Relaxed structures from a DFT study of Mo on Ti's site in Ti (P63/mmc)

They can include metastable forms and reference structures, such as a clean host or a free molecule. Learned potentials proposed many of the starting structures, and made any amorphous part.

A periodic cell (MoTi95), relaxed in PBEsol:
96
Lattice="11.6032 0 0 -5.8016 10.0487 0 0 0 13.7671" pbc="T T T"
Ti 8.654 1.634 1.142
Ti 2.761 1.734 1.141
Ti 5.771 1.679 1.142
Mo -0.3 1.855 1.144
Ti 1.491 4.222 1.142
Ti 4.359 4.162 1.142
Ti 7.252 4.19 1.142
Ti -1.438 4.257 1.142
Ti -2.919 6.729 1.142
Ti -0.008 6.721 1.142
Ti 2.891 6.707 1.142
Ti 5.828 6.708 1.142
Ti -1.502 9.245 1.142
Ti 1.43 9.212 1.142
Ti 4.344 9.163 1.142
Ti -4.47 9.307 1.142
Ti 7.249 0.824 3.444
Ti 10.197 0.792 3.413
Ti 1.428 0.854 3.447
Ti 4.331 0.855 3.415
Ti 0.063 3.34 3.413
Ti 5.844 3.344 3.441
Ti 8.768 3.315 3.395
Ti 7.281 5.833 3.441
Ti -1.438 5.877 3.445
Ti 1.455 5.872 3.438
Ti 4.37 5.854 3.417
Ti -2.923 8.388 3.415
Ti -0.011 8.384 3.43
Ti 2.897 8.37 3.438
Ti 2.951 3.369 3.46
Ti 5.812 8.325 3.459
Ti 0 1.678 5.717
Ti 2.899 1.676 5.73
Ti 5.796 1.666 5.727
Ti 8.712 1.666 5.716
Ti -1.436 4.189 5.717
Ti 1.462 4.191 5.735
Ti 4.382 4.189 5.738
Ti 7.294 4.166 5.726
Ti -2.894 6.714 5.727
Ti 0.012 6.707 5.735
Ti 2.927 6.687 5.724
Ti 5.818 6.677 5.738
Ti -4.351 9.217 5.729
Ti -1.455 9.217 5.719
Ti 1.452 9.202 5.735
Ti 4.357 9.204 5.735
Ti 1.455 0.838 8.026
Ti 4.355 0.839 8.026
Ti 7.264 0.843 8.026
Ti 10.153 0.83 8.026
Ti 5.825 3.346 8.026
Ti 8.734 3.334 8.026
Ti 0.01 3.358 8.026
Ti 2.914 3.352 8.026
Ti 7.27 5.848 8.026
Ti -1.447 5.854 8.026
Ti 1.462 5.868 8.026
Ti 4.359 5.86 8.026
Ti -2.898 8.375 8.026
Ti -0.01 8.383 8.025
Ti 2.903 8.365 8.026
Ti 5.81 8.366 8.026
Ti 0 1.678 10.334
Ti 2.9 1.676 10.321
Ti 5.796 1.666 10.325
Ti 8.712 1.665 10.336
Ti -1.435 4.189 10.335
Ti 1.462 4.19 10.317
Ti 4.382 4.189 10.314
Ti 7.295 4.166 10.326
Ti -2.894 6.713 10.324
Ti 0.012 6.708 10.316
Ti 2.927 6.687 10.328
Ti 5.818 6.676 10.314
Ti -4.35 9.216 10.321
Ti -1.455 9.217 10.332
Ti 1.452 9.202 10.317
Ti 4.357 9.204 10.316
Ti 7.249 0.823 12.607
Ti 10.199 0.791 12.64
Ti 1.43 0.853 12.603
Ti 4.332 0.854 12.636
Ti 0.063 3.339 12.64
Ti 5.844 3.344 12.611
Ti 2.951 3.369 12.591
Ti 7.281 5.832 12.611
Ti -1.437 5.877 12.606
Ti 1.454 5.871 12.613
Ti 4.37 5.853 12.634
Ti 5.812 8.324 12.592
Ti -2.922 8.387 12.636
Ti -0.011 8.384 12.621
Ti 2.898 8.37 12.613
Ti 8.768 3.315 12.656
